Relaxed surfaces of MgClS3ZnGa (P2/c)

Miller indices refer to the conventional cell with roughly a = 13.0 Å, b = 7.5 Å, c = 6.5 Å, beta = 89.8°. A slab's termination, or an adsorbate's site, needn't be the most stable one. Unless it was free, the lattice is the bulk crystal's, which may come from another functional.

A (100) slab (4 Cl, 4 Ga, 4 Mg, 12 S and 4 Zn atoms), relaxed in r2SCAN:
28
Lattice="6.4662 0 0 0 7.4878 0 0 0 23.4654" pbc="T T F"
S 3.724 0.992 7.163
S 0.595 2.875 7.248
S 3.828 4.613 7.248
S 0.491 6.495 7.163
Zn 5.92 0.944 7.756
Zn 2.687 6.544 7.756
Ga 2.721 2.789 8.125
Ga 5.954 4.698 8.125
Cl 5.909 0.891 10.37
S 2.729 2.765 10.378
S 5.962 4.722 10.378
Cl 2.676 6.597 10.37
Mg 1.617 1.001 11.733
Mg 4.85 2.908 11.733
Mg 1.617 4.58 11.733
Mg 4.85 6.487 11.733
Cl 3.791 0.891 13.095
S 0.504 2.765 13.087
S 3.737 4.722 13.087
Cl 0.558 6.597 13.095
Ga 0.512 2.789 15.34
Ga 3.745 4.698 15.34
Zn 3.779 0.944 15.71
Zn 0.546 6.544 15.71
S 2.638 2.875 16.217
S 5.871 4.613 16.217
S 5.976 0.992 16.302
S 2.743 6.495 16.302
